Relaxed point defects in Mo (Im-3m)

Each is one defect in a periodic cell, named by the atoms that it adds and removes. Nearby atoms may have rearranged, and its site needn't be the most stable one. Unless it was free, the lattice is the bulk crystal's, which may come from another functional.

Pu in place of one Mo atom (Mo53Pu, net moment 4.3 μB), relaxed in r2SCAN:
54
Lattice="0 0 -9.4528 0 9.4528 0 9.4528 0 0" pbc="T T T"
Mo 1.581 1.581 -7.872
Mo 4.726 1.582 -7.871
Mo 7.872 1.581 -7.872
Mo 1.582 4.726 -7.871
Mo 4.726 4.726 -7.88
Mo 7.871 4.726 -7.871
Mo 1.581 7.872 -7.872
Mo 4.726 7.871 -7.871
Mo 7.872 7.872 -7.872
Mo 3.157 0 -6.296
Mo 6.296 0 -6.296
Mo 0 3.157 -6.296
Mo 3.152 3.152 -6.301
Mo 6.301 3.152 -6.301
Mo 0 6.296 -6.296
Mo 3.152 6.301 -6.301
Mo 6.301 6.301 -6.301
Mo 0 0 -6.246
Mo 1.582 1.582 -4.726
Mo 4.726 1.573 -4.726
Mo 7.871 1.582 -4.726
Mo 1.573 4.726 -4.726
Mo 4.726 4.726 -4.726
Mo 7.88 4.726 -4.726
Mo 1.582 7.871 -4.726
Mo 4.726 7.88 -4.726
Mo 7.871 7.871 -4.726
Mo 0 0 -3.206
Mo 3.157 0 -3.157
Mo 6.296 0 -3.157
Mo 0 3.157 -3.157
Mo 3.152 3.152 -3.152
Mo 6.301 3.152 -3.152
Mo 0 6.296 -3.157
Mo 3.152 6.301 -3.152
Mo 6.301 6.301 -3.152
Mo 1.581 1.581 -1.581
Mo 4.726 1.582 -1.582
Mo 7.872 1.581 -1.581
Mo 1.582 4.726 -1.582
Mo 4.726 4.726 -1.573
Mo 7.871 4.726 -1.582
Mo 1.581 7.872 -1.581
Mo 4.726 7.871 -1.582
Mo 7.872 7.872 -1.581
Pu 0 0 0
Mo 3.206 0 0
Mo 6.246 0 0
Mo 0 3.206 0
Mo 3.157 3.157 0
Mo 6.296 3.157 0
Mo 0 6.246 0
Mo 3.157 6.296 0
Mo 6.296 6.296 0
